Relaxed point defects in Ba2YInTe5 (Cmc21)

Each is one defect in a periodic cell, named by the atoms that it adds and removes. Nearby atoms may have rearranged, and its site needn't be the most stable one. Unless it was free, the lattice is the bulk crystal's, which may come from another functional.

One Te vacancy (Ba12In6Te29Y6, charge +2), relaxed in r2SCAN+rVV10:
53
Lattice="-6.8172 -10.1138 0 6.8172 -10.1138 0 0 0 14.1897" pbc="T T T"
Ba 0 -17.788 0.082
Ba -2.243 -7.719 0.058
Ba 2.247 -7.722 0.059
Te 0.004 -14.291 0.345
Te -2.244 -4.222 0.35
Te 2.254 -4.224 0.346
Te -2.263 -11.095 1.908
Te 2.285 -11.097 1.91
Te 0.012 -1.004 1.876
Y -2.276 -14.344 2.382
Y 2.288 -14.344 2.385
Y 0.008 -4.24 2.388
Te -4.515 -7.207 2.605
Te -0.001 -7.23 2.647
Te 4.513 -7.207 2.605
In -4.559 -11.212 3.551
In 0.008 -11.22 3.563
In 4.577 -11.214 3.552
Te 0.006 -13.946 4.535
Te -2.257 -3.833 4.553
Te 2.272 -3.831 4.551
Ba 0 -17.555 5.154
Ba -2.282 -7.458 5.265
Ba 2.286 -7.458 5.265
Te -4.585 -10.001 6.003
Te 0.003 -10.035 6.041
Te 4.597 -10.002 6.005
Ba -2.339 -12.476 6.951
Ba 2.354 -12.474 6.95
Ba 0.008 -2.443 7.146
Te -2.181 -15.95 7.479
Te 2.187 -15.947 7.473
Te 0.003 -5.914 7.483
Te -2.272 -9.107 8.96
Te 2.285 -9.111 8.962
Te 0.007 -19.486 9.081
Y 0.005 -16.53 9.442
Y -2.3 -5.861 9.48
Y 2.304 -5.86 9.481
Te -4.399 -12.979 9.7
Te 4.417 -12.98 9.698
In 0.005 -8.854 10.608
In -4.471 -9.03 10.706
In 4.482 -9.026 10.707
Te -2.205 -16.37 11.62
Te 2.209 -16.371 11.622
Te 0.002 -6.214 11.658
Ba 0.006 -2.61 12.294
Ba -2.351 -12.738 12.504
Ba 2.364 -12.744 12.505
Te 0.001 -10.257 12.953
Te -4.568 -10.181 13.165
Te 4.567 -10.182 13.165

One Te vacancy (Ba12In6Te29Y6, charge -2), relaxed in r2SCAN+rVV10:
53
Lattice="-6.8172 -10.1138 0 6.8172 -10.1138 0 0 0 14.1897" pbc="T T T"
Te -0.001 -14.27 0.371
Te -2.258 -4.215 0.38
Te 2.258 -4.187 0.387
Te -2.291 -11.116 1.915
Te 2.308 -11.098 1.89
Te 0.011 -0.981 1.894
Y -2.265 -14.336 2.388
Y 2.269 -14.335 2.377
Y -0.001 -4.245 2.402
Te -4.537 -7.212 2.613
Te -0.011 -7.231 2.64
Te 4.515 -7.213 2.623
In 0.018 -11.256 3.547
In -4.565 -11.241 3.6
In 4.571 -11.225 3.578
Te 0.004 -13.975 4.575
Te 2.295 -3.864 4.583
Te -2.293 -3.841 4.572
Ba -0.002 -17.578 5.207
Ba -2.283 -7.503 5.325
Ba 2.266 -7.515 5.325
Te -0.018 -10.072 6.005
Te -4.589 -10.042 6.075
Te 4.582 -10.043 6.056
Ba 0.005 -2.482 7.132
Ba -2.264 -12.535 7.2
Ba 2.263 -12.517 7.207
Te -2.201 -16.104 7.495
Te 2.205 -16.071 7.491
Te 0.006 -5.91 7.464
Te -2.256 -9.089 8.995
Te 2.315 -9.087 9.044
Y -2.298 -5.959 9.526
Y 2.303 -5.961 9.538
Y -0.007 -16.109 9.649
Te -0.001 -13.092 9.739
Te -4.576 -13.035 9.696
Te 4.587 -13.025 9.695
In -5.049 -8.956 10.241
In 5.045 -8.989 10.402
In 0.01 -8.975 10.589
Te -2.319 -16.282 11.737
Te 2.304 -16.296 11.709
Te -0.004 -6.248 11.67
Ba -2.32 -12.688 12.327
Ba 2.313 -12.708 12.318
Ba -0.003 -2.548 12.379
Te -4.575 -10.103 12.948
Te -0.003 -10.191 13.065
Te 4.523 -10.142 13.073
Ba -0.012 -17.821 14.167
Ba -2.302 -7.738 14.16
Ba 2.282 -7.713 14.169

One Te vacancy (Ba12In6Te29Y6, charge -1, atomic moments summing to 0.6 μB), loosely relaxed in r2SCAN+rVV10:
53
Lattice="-6.8172 -10.1138 0 6.8172 -10.1138 0 0 0 14.1897" pbc="T T T"
Ba -0.004 -17.811 0.023
Te -0.003 -14.274 0.357
Te -2.266 -4.207 0.363
Te 2.264 -4.2 0.366
Te -2.304 -11.109 1.911
Te 2.306 -11.108 1.907
Te 0.01 -0.999 1.91
Y -2.267 -14.341 2.377
Y 2.266 -14.344 2.372
Y -0.001 -4.255 2.391
Te -4.531 -7.219 2.613
Te -0.01 -7.238 2.633
Te 4.518 -7.216 2.616
In 0.003 -11.238 3.547
In -4.565 -11.245 3.609
In 4.571 -11.239 3.596
Te 0.003 -13.961 4.557
Te -2.291 -3.865 4.563
Te 2.291 -3.87 4.57
Ba -0.003 -17.578 5.196
Ba -2.286 -7.504 5.303
Ba 2.275 -7.511 5.299
Te -0.006 -10.062 6.014
Te -4.593 -10.04 6.077
Te 4.59 -10.041 6.064
Ba 0.002 -2.506 7.115
Ba -2.276 -12.532 7.169
Ba 2.277 -12.526 7.17
Te -2.199 -16.094 7.492
Te 2.199 -16.085 7.498
Te 0.003 -5.948 7.467
Te -2.336 -9.095 9.049
Te 2.348 -9.111 9.058
Y -2.293 -5.937 9.52
Y 2.3 -5.943 9.522
Y -0.006 -15.946 9.611
Te -4.568 -13.038 9.693
Te 0.001 -12.983 9.727
Te 4.579 -13.024 9.692
In 5.027 -8.977 10.432
In -5.035 -8.947 10.389
In 0.002 -8.985 10.608
Te -2.281 -16.337 11.702
Te 2.277 -16.326 11.69
Te 0.001 -6.261 11.661
Ba -2.312 -12.696 12.331
Ba 2.31 -12.698 12.329
Ba 0.002 -2.597 12.364
Te -4.579 -10.123 12.978
Te 4.562 -10.136 13.02
Te -0.007 -10.195 13.081
Ba -2.294 -7.727 14.178
Ba 2.279 -7.721 14.186

One Ba vacancy (Ba11In6Te30Y6, charge -2), relaxed in r2SCAN+rVV10:
53
Lattice="-6.8172 -10.1138 0 6.8172 -10.1138 0 0 0 14.1897" pbc="T T T"
Ba -2.275 -7.687 0.05
Ba -0.002 -17.817 0.072
Ba 2.27 -7.687 0.051
Te 0.002 -14.3 0.332
Te -2.263 -4.181 0.329
Te 2.268 -4.184 0.332
Te -2.268 -11.114 1.931
Te 2.28 -11.112 1.934
Te 0.008 -1.009 1.93
Y -2.262 -14.392 2.388
Y 2.271 -14.391 2.387
Y 0.002 -4.227 2.377
Te -4.561 -7.223 2.562
Te -0.004 -7.206 2.625
Te 4.556 -7.228 2.563
In 0.003 -11.34 3.613
In -4.544 -11.192 3.618
In 4.554 -11.19 3.617
Te -2.269 -3.858 4.531
Te 2.274 -3.858 4.531
Te 0.005 -14.022 4.559
Ba -2.392 -7.482 5.218
Ba 2.384 -7.483 5.217
Te -0.001 -9.992 5.998
Te -4.576 -10.031 6.065
Te 4.577 -10.031 6.066
Ba -2.276 -12.527 7.115
Ba 2.276 -12.525 7.119
Ba 0.005 -2.408 7.113
Te -0.001 -5.939 7.429
Te -2.279 -16.028 7.451
Te 2.283 -16.023 7.453
Te 0.001 -19.217 8.982
Te -2.273 -9.119 9.019
Te 2.274 -9.12 9.021
Y 0.002 -16.01 9.4
Y -2.291 -5.873 9.455
Y 2.292 -5.873 9.451
Te -4.546 -12.995 9.722
Te 0.001 -13.004 9.719
Te 4.559 -12.994 9.721
In -4.568 -8.976 10.664
In -0.001 -8.972 10.677
In 4.568 -8.973 10.665
Te -2.262 -16.373 11.655
Te 2.261 -16.374 11.656
Te 0.002 -6.256 11.654
Ba 2.278 -12.751 12.343
Ba -2.273 -12.749 12.346
Ba 0.004 -2.613 12.347
Te -4.539 -10.196 13.111
Te -0.003 -10.207 13.117
Te 4.531 -10.198 13.109

One Y vacancy (Ba12In6Te30Y5, charge -3), relaxed in r2SCAN+rVV10:
53
Lattice="-6.8172 -10.1138 0 6.8172 -10.1138 0 0 0 14.1897" pbc="T T T"
Te 0.003 -14.313 0.391
Te -2.274 -4.176 0.392
Te 2.281 -4.173 0.394
Te 0.011 -0.991 1.819
Te -2.26 -11.119 1.874
Te 2.279 -11.119 1.875
Y -2.271 -14.373 2.412
Y 2.279 -14.374 2.411
Y 0.005 -4.231 2.39
Te -4.575 -7.228 2.648
Te -0.002 -7.208 2.611
Te 4.568 -7.229 2.649
In -4.563 -11.225 3.515
In 4.579 -11.224 3.514
In 0.006 -11.21 3.55
Te -2.251 -3.812 4.548
Te 2.256 -3.812 4.549
Te 0.005 -13.933 4.565
Ba -2.28 -7.441 5.317
Ba 2.275 -7.44 5.314
Ba 0 -17.468 5.55
Te -4.536 -10.041 5.967
Te 0.002 -10.044 6.015
Te 4.543 -10.038 5.965
Ba -2.293 -12.581 7.153
Ba 2.305 -12.575 7.154
Ba 0.005 -2.378 7.204
Te 0.004 -5.844 7.443
Te -2.392 -16.012 7.49
Te 2.392 -16.012 7.504
Te 0.005 -19.326 8.94
Te -2.289 -9.042 8.98
Te 2.299 -9.049 8.987
Y -2.223 -5.887 9.556
Y 2.235 -5.89 9.555
Te -4.512 -12.984 9.727
Te 4.527 -12.982 9.729
Te 0.005 -12.858 9.717
In 0.001 -10.07 10.294
In -4.621 -8.78 10.605
In 4.628 -8.787 10.611
Te 0.005 -6.227 11.68
Te -2.357 -16.346 11.768
Te 2.362 -16.34 11.764
Ba 0.006 -2.682 12.303
Ba -2.275 -12.782 12.363
Ba 2.285 -12.779 12.364
Te -4.548 -10.189 13.009
Te 4.545 -10.188 13.015
Te 0 -10.186 13.062
Ba -2.266 -7.691 14.142
Ba 2.265 -7.688 14.144
Ba -0.002 -17.798 14.165

One Y vacancy (Ba12In6Te30Y5, charge -2, atomic moments summing to 0.6 μB), relaxed in r2SCAN+rVV10:
53
Lattice="-6.8172 -10.1138 0 6.8172 -10.1138 0 0 0 14.1897" pbc="T T T"
Te -0.001 -14.303 0.387
Te -2.276 -4.169 0.398
Te 2.277 -4.167 0.402
Te 0.001 -1.024 1.845
Te -2.259 -11.128 1.882
Te 2.273 -11.132 1.881
Y -2.269 -14.373 2.411
Y 2.27 -14.378 2.406
Y 0.002 -4.245 2.397
Te -4.578 -7.235 2.642
Te -0.002 -7.224 2.599
Te 4.577 -7.231 2.644
In -4.56 -11.235 3.524
In 4.56 -11.237 3.53
In 0.004 -11.216 3.558
Te 0.003 -13.948 4.578
Te -2.281 -3.844 4.568
Te 2.259 -3.834 4.559
Ba -2.27 -7.472 5.278
Ba 2.273 -7.453 5.285
Ba -0.01 -17.488 5.456
Te -4.54 -10.04 5.97
Te -0.001 -10.042 6.019
Te 4.545 -10.036 5.971
Ba -2.296 -12.572 7.145
Ba 2.29 -12.525 7.154
Ba 0.006 -2.378 7.189
Te 0.002 -5.856 7.432
Te -2.374 -16.045 7.486
Te 2.392 -16.025 7.498
Te 0.018 -19.283 8.952
Te -2.291 -9.036 8.988
Te 2.317 -9.045 8.984
Y -2.187 -5.886 9.582
Y 2.233 -5.889 9.559
Te -4.52 -12.977 9.719
Te 4.523 -12.976 9.716
Te 0.003 -12.835 9.714
In 0.009 -10.051 10.296
In -4.606 -8.801 10.637
In 4.628 -8.777 10.631
Te -2.354 -16.325 11.747
Te 2.358 -16.326 11.71
Te 0.019 -6.224 11.677
Ba 0.005 -2.681 12.311
Ba -2.279 -12.776 12.37
Ba 2.285 -12.767 12.375
Te -4.552 -10.187 13.041
Te 4.553 -10.186 13.026
Te -0.004 -10.156 13.061
Ba -2.273 -7.671 14.143
Ba -0.005 -17.788 14.175
Ba 2.277 -7.677 14.151

One In vacancy (Ba12In5Te30Y6, charge -3), loosely relaxed in r2SCAN+rVV10:
53
Lattice="-6.8172 -10.1138 0 6.8172 -10.1138 0 0 0 14.1897" pbc="T T T"
Ba -0.004 -17.809 0.08
Ba -2.283 -7.785 0.125
Ba 2.276 -7.789 0.126
Te 0.001 -14.323 0.336
Te -2.277 -4.263 0.349
Te 2.273 -4.268 0.348
Te 0.005 -0.992 1.871
Te -2.19 -11.111 2.02
Te 2.192 -11.1 2.039
Y 0.001 -4.211 2.363
Y -2.194 -14.186 2.47
Y 2.194 -14.181 2.469
Te -0.006 -7.189 2.626
Te 4.53 -7.151 2.615
Te -4.538 -7.146 2.615
In -4.493 -11.253 3.471
In 4.501 -11.248 3.474
Te 0.002 -14.005 4.597
Te -2.24 -3.852 4.555
Te 2.242 -3.855 4.556
Ba -0.002 -17.501 5.201
Ba -2.23 -7.623 5.241
Ba 2.227 -7.621 5.24
Te -4.614 -10.051 5.953
Te 4.613 -10.05 5.957
Te 0.004 -10.055 6.109
Ba -2.214 -12.49 7.023
Ba 2.218 -12.493 7.023
Ba 0.004 -2.403 7.14
Te 0.003 -5.88 7.443
Te -2.295 -16.033 7.454
Te 2.297 -16.033 7.454
Te -2.272 -9.147 8.925
Te 2.276 -9.148 8.926
Te 0.001 -19.186 8.987
Y 0 -15.988 9.483
Y -2.27 -5.901 9.474
Y 2.275 -5.902 9.475
Te -4.521 -13.026 9.714
Te 0.005 -13.011 9.741
Te 4.534 -13.026 9.713
In -4.522 -8.955 10.626
In 0.001 -9.045 10.584
In 4.524 -8.956 10.627
Te 0.001 -6.337 11.639
Te -2.269 -16.359 11.666
Te 2.275 -16.357 11.665
Ba -2.294 -12.737 12.427
Ba 2.294 -12.737 12.424
Ba 0.001 -2.662 12.366
Te -4.577 -10.181 13.075
Te -0.007 -10.207 13.068
Te 4.564 -10.182 13.076

One In vacancy (Ba12In5Te30Y6, charge -2, atomic moments summing to 0.6 μB), relaxed in r2SCAN+rVV10:
53
Lattice="-6.8172 -10.1138 0 6.8172 -10.1138 0 0 0 14.1897" pbc="T T T"
Ba -0.004 -17.808 0.086
Ba -2.29 -7.787 0.131
Ba 2.281 -7.787 0.13
Te 0 -14.325 0.342
Te -2.284 -4.266 0.365
Te 2.286 -4.268 0.363
Te 0.006 -1.005 1.867
Te -2.187 -11.075 2.04
Te 2.201 -11.073 2.044
Y 0.004 -4.214 2.366
Y -2.207 -14.156 2.458
Y 2.207 -14.154 2.458
Te -0.007 -7.193 2.635
Te -4.562 -7.115 2.622
Te 4.553 -7.118 2.622
In -4.497 -11.24 3.474
In 4.508 -11.237 3.478
Te -2.235 -3.857 4.548
Te 0.001 -13.924 4.602
Te 2.242 -3.858 4.552
Ba -0.002 -17.48 5.22
Ba -2.278 -7.571 5.203
Ba 2.274 -7.57 5.2
Te 0.003 -10.147 5.93
Te -4.603 -10.043 5.959
Te 4.606 -10.04 5.962
Ba -2.264 -12.527 7.073
Ba 2.272 -12.529 7.069
Ba 0.002 -2.418 7.109
Te 0 -5.956 7.434
Te -2.301 -16.035 7.468
Te 2.303 -16.038 7.467
Te -0.001 -19.196 8.932
Te -2.267 -9.126 8.959
Te 2.265 -9.127 8.956
Y 0 -15.982 9.474
Y -2.26 -5.891 9.484
Y 2.261 -5.893 9.483
Te -4.546 -13.024 9.719
Te 0.006 -13.007 9.73
Te 4.554 -13.022 9.719
In -4.562 -8.989 10.624
In -0.001 -9.025 10.64
In 4.56 -8.993 10.623
Te -2.278 -16.397 11.641
Te 2.277 -16.395 11.643
Te -0.001 -6.309 11.65
Ba -2.285 -12.751 12.422
Ba 2.287 -12.754 12.422
Ba 0.002 -2.686 12.396
Te -4.568 -10.198 13.069
Te -0.005 -10.217 13.098
Te 4.558 -10.202 13.067

One interstitial Te atom (Ba12In6Te31Y6, charge -2), loosely relaxed in r2SCAN+rVV10:
55
Lattice="-6.8172 -10.1138 0 6.8172 -10.1138 0 0 0 14.1897" pbc="T T T"
Ba 0.024 -17.918 -0.001
Te 0.001 -14.431 0.329
Te 2.216 -4.465 0.265
Te -2.293 -4.252 0.315
Te -3.181 -12.06 1.292
Te -0.126 -1.1 1.719
Te 2.295 -11.181 1.818
Y 2.257 -14.369 2.331
Y 0 -4.164 2.413
Y -2.289 -14.634 2.452
Te -1.901 -9.868 2.487
Te 4.565 -7.481 2.599
Te -4.599 -7.21 2.607
Te 0.131 -7.117 2.594
In 4.549 -11.287 3.447
In 0.196 -11.219 3.632
In -4.698 -11.006 3.666
Te -0.036 -13.94 4.511
Te -2.304 -3.889 4.528
Te 2.273 -3.901 4.577
Ba 0.053 -17.679 5.293
Ba -2.242 -7.566 5.251
Ba 2.305 -7.464 5.276
Te 4.572 -10.102 5.92
Te 0.146 -10.06 6.13
Te -4.492 -9.959 6.386
Ba -2.263 -12.531 7.068
Ba 0.041 -2.447 7.086
Ba 2.334 -12.538 7.15
Te -2.243 -16.027 7.415
Te 2.291 -15.993 7.41
Te 0.01 -5.94 7.438
Te -0.065 -19.228 8.852
Te -2.331 -9.159 8.867
Te 2.275 -9.122 9.022
Y 0.009 -16.037 9.448
Y -2.247 -5.951 9.453
Y 2.299 -5.951 9.477
Te -4.538 -13.067 9.662
Te 4.579 -13.068 9.703
Te 0.024 -13.04 9.665
In -4.619 -8.992 10.446
In -0.075 -9.066 10.609
In 4.557 -9.002 10.604
Te -2.243 -16.401 11.65
Te 2.272 -16.409 11.587
Te 0.045 -6.286 11.625
Ba -2.267 -12.843 12.253
Ba 2.261 -12.785 12.332
Ba 0.019 -2.685 12.334
Te -4.522 -10.177 12.878
Te 4.583 -10.264 13.039
Te -0.053 -10.271 13.113
Ba -2.244 -7.656 14.1
Ba 2.293 -7.902 14.171

One interstitial Ba atom (Ba13In6Te30Y6, charge +2), relaxed in r2SCAN+rVV10:
55
Lattice="-6.8172 -10.1138 0 6.8172 -10.1138 0 0 0 14.1897" pbc="T T T"
Ba -2.271 -7.711 0.13
Ba 0.015 -17.938 0.171
Ba 2.253 -7.824 0.166
Te -2.268 -4.231 0.431
Te 0.09 -14.477 0.574
Te 2.196 -4.364 0.57
Te -2.262 -11.295 1.906
Te 2.256 -11.207 1.967
Te 0.036 -1.09 1.969
Y 2.365 -14.451 2.527
Y -0.078 -4.335 2.524
Y -2.265 -14.504 2.587
Te 4.539 -7.361 2.718
Te -4.511 -7.328 2.701
Te -0.034 -7.325 2.702
In -4.506 -11.315 3.622
In -0.022 -11.321 3.619
In 4.552 -11.254 3.61
Te 0.06 -14.066 4.631
Te 2.226 -3.95 4.628
Te -2.265 -3.865 4.681
Ba 0.046 -17.701 5.314
Ba 2.223 -7.584 5.32
Ba -2.271 -7.479 5.327
Te -4.449 -10.13 6.088
Te -0.089 -10.132 6.083
Te 4.547 -10.08 6.079
Ba -2.266 -12.813 6.93
Ba 2.254 -12.526 7.153
Ba 0.029 -2.412 7.153
Te -2.27 -16.173 7.47
Te 2.268 -15.993 7.545
Te 0.01 -5.881 7.554
Te -2.27 -8.472 8.9
Te 0.009 -19.291 8.977
Te 2.267 -9.183 8.979
Y -0.051 -16.146 9.509
Y 2.33 -6.037 9.512
Y -2.275 -5.532 9.602
Te -4.585 -13.212 9.757
Te 0.05 -13.207 9.753
Te 4.553 -12.713 9.81
Ba -2.271 -11.124 10.525
In 4.546 -9.353 10.652
In -4.648 -8.629 10.654
In 0.103 -8.625 10.653
Te -2.271 -16.659 11.67
Te 2.245 -16.224 11.796
Te 0.029 -6.105 11.789
Ba 2.236 -12.725 12.501
Ba 0.047 -2.611 12.505
Ba -2.263 -13.485 12.811
Te -4.425 -10.203 12.964
Te -0.122 -10.205 12.961
Te 4.544 -10.271 13.227

One interstitial Ba atom (Ba13In6Te30Y6, charge +1, atomic moments summing to 0.6 μB), relaxed in r2SCAN+rVV10:
55
Lattice="-6.8172 -10.1138 0 6.8172 -10.1138 0 0 0 14.1897" pbc="T T T"
Ba -2.269 -7.72 0.131
Ba 0.025 -17.954 0.163
Ba 2.25 -7.838 0.161
Te -2.269 -4.239 0.443
Te 0.085 -14.501 0.579
Te 2.197 -4.385 0.577
Te -2.27 -11.283 1.886
Te 2.239 -11.204 1.94
Te 0.038 -1.09 1.946
Y 2.362 -14.44 2.535
Y -0.078 -4.323 2.535
Y -2.267 -14.496 2.59
Te 4.543 -7.358 2.721
Te -4.513 -7.317 2.711
Te -0.03 -7.314 2.714
In -4.51 -11.318 3.599
In -0.029 -11.32 3.595
In 4.545 -11.25 3.576
Te 0.055 -14.058 4.637
Te 2.227 -3.943 4.639
Te -2.268 -3.858 4.688
Ba 0.045 -17.696 5.332
Ba 2.233 -7.583 5.337
Ba -2.269 -7.465 5.347
Te -4.451 -10.125 6.064
Te -0.079 -10.129 6.062
Te 4.553 -10.086 6.054
Ba -2.264 -12.787 6.942
Ba 2.258 -12.506 7.175
Ba 0.029 -2.392 7.175
Te -2.267 -16.15 7.472
Te 2.253 -15.966 7.533
Te 0.026 -5.859 7.546
Te -2.277 -8.499 8.84
Te -0.03 -19.291 8.973
Te 2.29 -9.179 8.981
Y -0.044 -16.157 9.522
Y 2.331 -6.044 9.526
Y -2.274 -5.578 9.598
Te -4.563 -13.205 9.772
Te 0.032 -13.207 9.772
Te 4.552 -12.752 9.822
Ba -2.265 -11.062 10.547
In 4.542 -9.363 10.638
In -4.657 -8.673 10.613
In 0.102 -8.663 10.616
Te -2.266 -16.648 11.683
Te 2.251 -16.246 11.785
Te 0.031 -6.124 11.781
Ba 2.235 -12.739 12.509
Ba 0.051 -2.623 12.513
Ba -2.264 -13.443 12.826
Te -4.443 -10.204 13.005
Te -0.093 -10.204 13.003
Te 4.547 -10.277 13.223

One interstitial Y atom (Ba12In6Te30Y7, charge +3), loosely relaxed in r2SCAN+rVV10:
55
Lattice="-6.8172 -10.1138 0 6.8172 -10.1138 0 0 0 14.1897" pbc="T T T"
Ba -0.02 -17.905 0.041
Ba -2.265 -7.792 0.041
Te 2.27 -4.24 0.332
Te -2.26 -4.288 0.446
Te -0.017 -14.403 0.455
Te 2.276 -11.419 1.734
Te -2.313 -11.159 1.793
Te 0.048 -1.046 1.79
Y 2.275 -14.603 2.449
Y -2.352 -14.345 2.377
Y 0.074 -4.235 2.372
Te -4.553 -7.422 2.688
Te 0.166 -7.277 2.682
Te 4.37 -7.272 2.688
In -0.148 -11.564 3.466
In 4.699 -11.563 3.466
In -4.545 -10.972 3.51
Y 2.272 -9.222 3.598
Te 2.267 -3.634 4.522
Te -0.034 -14.083 4.624
Te -2.236 -3.969 4.624
Ba -0.036 -17.631 5.368
Ba -2.247 -7.517 5.364
Ba 2.264 -6.753 5.702
Te 0.234 -9.991 5.757
Te 4.307 -9.996 5.758
Te -4.548 -10.007 6.056
Ba 2.271 -12.599 7.201
Ba -2.249 -12.449 7.229
Ba -0.021 -2.334 7.231
Te 2.271 -16.058 7.489
Te -2.175 -15.911 7.629
Te -0.105 -5.797 7.635
Te 2.269 -9.007 8.94
Te -0.019 -19.193 8.979
Te -2.258 -9.079 8.979
Y 0.086 -15.971 9.598
Y -2.368 -5.855 9.601
Te -4.539 -12.952 9.741
Te 0.032 -12.977 9.749
Te 4.516 -12.975 9.748
Y 2.269 -5.813 9.653
In -4.548 -9.056 10.64
In 0.008 -9.01 10.638
In 4.528 -9.014 10.636
Te -2.224 -16.395 11.693
Te -0.055 -6.28 11.696
Te 2.267 -16.456 11.76
Ba -2.25 -12.773 12.356
Ba 2.271 -12.83 12.371
Ba -0.02 -2.655 12.352
Te -4.55 -10.242 13.103
Te 0.029 -10.227 13.089
Te 4.503 -10.228 13.088
Ba 2.267 -7.66 13.964

One interstitial Y atom (Ba12In6Te30Y7, charge +2, atomic moments summing to 0.6 μB), loosely relaxed in r2SCAN+rVV10:
55
Lattice="-6.8172 -10.1138 0 6.8172 -10.1138 0 0 0 14.1897" pbc="T T T"
Ba -0.029 -17.897 0.077
Ba -2.276 -7.835 0.064
Te 2.274 -4.28 0.346
Te -2.23 -4.369 0.429
Te -0.02 -14.391 0.466
Te 2.501 -11.454 1.692
Te -2.401 -11.191 1.801
Te 0.108 -1.064 1.773
Y -2.341 -14.359 2.411
Y 0.072 -4.27 2.385
Y 2.287 -14.557 2.46
Te -4.558 -7.392 2.694
Te 0.135 -7.313 2.683
Te 4.322 -7.31 2.703
In 4.77 -11.549 3.425
In -0.147 -11.404 3.424
In -4.555 -11.074 3.548
Y 2.178 -9.343 3.571
Te -0.036 -13.998 4.591
Te -2.213 -3.959 4.621
Te 2.257 -3.706 4.561
Ba -0.057 -17.581 5.347
Ba -2.246 -7.511 5.374
Te 4.313 -10.018 5.722
Ba 2.234 -6.888 5.735
Te 0.201 -9.94 5.908
Te -4.575 -10.001 6.046
Ba 2.259 -12.561 7.193
Ba -2.235 -12.423 7.203
Ba -0.034 -2.32 7.226
Te 2.267 -16.027 7.488
Te -2.196 -15.888 7.62
Te -0.102 -5.762 7.651
Te -0.024 -19.149 8.931
Te 2.278 -9.007 8.946
Te -2.257 -9.06 8.96
Y 0.069 -15.945 9.59
Y -2.368 -5.839 9.603
Y 2.27 -5.8 9.65
Te -4.536 -12.942 9.744
Te 0.027 -12.958 9.768
Te 4.513 -12.961 9.761
In -4.56 -9.037 10.592
In 0.005 -9.022 10.627
In 4.55 -8.988 10.618
Te -2.227 -16.377 11.695
Te 2.253 -16.449 11.746
Te -0.049 -6.297 11.687
Ba -2.259 -12.772 12.389
Ba 2.284 -12.837 12.399
Ba -0.013 -2.674 12.375
Te -4.566 -10.225 13.051
Te 0.032 -10.232 13.085
Te 4.532 -10.216 13.056
Ba 2.271 -7.681 13.984

One interstitial In atom (Ba12In7Te30Y6, charge +3), loosely relaxed in r2SCAN+rVV10:
55
Lattice="-6.8172 -10.1138 0 6.8172 -10.1138 0 0 0 14.1897" pbc="T T T"
Ba -2.262 -7.664 0.045
Te -0.045 -14.132 0.416
Te -2.268 -4.181 0.411
Te 2.326 -4.014 0.424
Te 2.249 -11.175 1.853
Te 0.038 -1.062 1.858
Te -2.262 -10.975 1.972
Te 4.539 -7.08 2.402
Y 2.336 -14.363 2.475
Y -0.054 -4.25 2.477
Te -4.579 -7.215 2.618
Te 0.033 -7.211 2.619
Y -2.267 -13.979 2.72
In 4.547 -11.269 3.494
In -4.568 -11.097 3.606
In 0.037 -11.099 3.607
Te 0.057 -13.873 4.643
Te -2.267 -3.823 4.608
Te 2.228 -3.758 4.645
Ba 0.019 -17.476 5.292
Ba -2.272 -7.452 5.253
Ba 2.248 -7.364 5.291
Te 4.545 -9.904 5.857
Te -4.556 -9.936 6.054
Te 0.014 -9.936 6.054
Ba 2.293 -12.381 7.105
Ba -0.012 -2.27 7.104
Ba -2.265 -12.443 7.194
Te 2.312 -15.935 7.464
Te -0.037 -5.825 7.468
Te -2.273 -15.969 7.554
Te 0.006 -19.12 8.974
Te -2.271 -9.014 8.978
Te 2.263 -9.003 8.976
Y 0.087 -15.908 9.488
Y -2.273 -5.867 9.514
Y 2.186 -5.795 9.491
Te -4.624 -12.926 9.67
Te 0.101 -12.928 9.671
Te 4.555 -12.851 9.707
In 4.542 -9.89 10.371
In -4.544 -8.975 10.634
In -0.003 -8.973 10.642
Te -2.273 -16.469 11.564
Te 2.279 -16.348 11.693
Te -0.006 -6.235 11.7
Ba -2.26 -12.7 12.08
Ba 2.279 -12.751 12.368
Ba 0.006 -2.646 12.367
Te -4.433 -10.262 13.045
Te -0.104 -10.261 13.053
Te 4.547 -10.205 13.094
Ba 0.21 -18.083 14.16
In -2.271 -15.708 14.181
Ba 2.053 -7.97 14.16

One interstitial In atom (Ba12In7Te30Y6, charge +1), relaxed in r2SCAN+rVV10:
55
Lattice="-6.8172 -10.1138 0 6.8172 -10.1138 0 0 0 14.1897" pbc="T T T"
Ba -0.008 -17.841 0.003
Ba -2.278 -7.731 0.008
Te 2.271 -4.188 0.302
Te 0.004 -14.343 0.385
Te -2.281 -4.233 0.381
Te 2.264 -11.507 1.737
Te -2.314 -11.122 1.833
Te 0.032 -1.014 1.824
Y 2.273 -14.583 2.432
Y -2.315 -14.328 2.358
Y 0.043 -4.219 2.355
Te -4.552 -7.41 2.632
Te -0.026 -7.195 2.582
Te 4.557 -7.19 2.569
In 2.278 -9.139 3.375
In -0.096 -11.473 3.483
In 4.63 -11.484 3.479
In -4.554 -11.11 3.536
Te 2.271 -3.728 4.535
Te -0.032 -14.067 4.591
Te -2.241 -3.963 4.585
Ba -0.039 -17.613 5.288
Ba -2.247 -7.506 5.293
Ba 2.273 -7.033 5.617
Te 0.081 -10.026 5.837
Te 4.471 -10.036 5.834
Te -4.552 -10.003 6.032
Ba 2.273 -12.522 7.126
Ba -2.245 -12.441 7.16
Ba -0.027 -2.334 7.158
Te 2.27 -16.015 7.446
Te -2.202 -15.906 7.563
Te -0.076 -5.798 7.563
Te -0.031 -19.172 8.958
Te -2.253 -9.059 8.954
Te 2.269 -9.003 8.951
Y 0.061 -15.941 9.531
Y -2.341 -5.826 9.531
Y 2.27 -5.79 9.57
Te -4.541 -12.92 9.716
Te 0.031 -12.948 9.715
Te 4.518 -12.946 9.713
In -4.551 -9.014 10.604
In 0.002 -8.947 10.635
In 4.531 -8.948 10.638
Te 2.269 -16.406 11.697
Te -2.24 -16.34 11.674
Te -0.04 -6.227 11.673
Ba 2.272 -12.768 12.348
Ba -2.245 -12.726 12.346
Ba -0.029 -2.612 12.344
Te -4.553 -10.203 13.068
Te 0.026 -10.167 13.08
Te 4.5 -10.169 13.082
Ba 2.265 -7.602 14.065
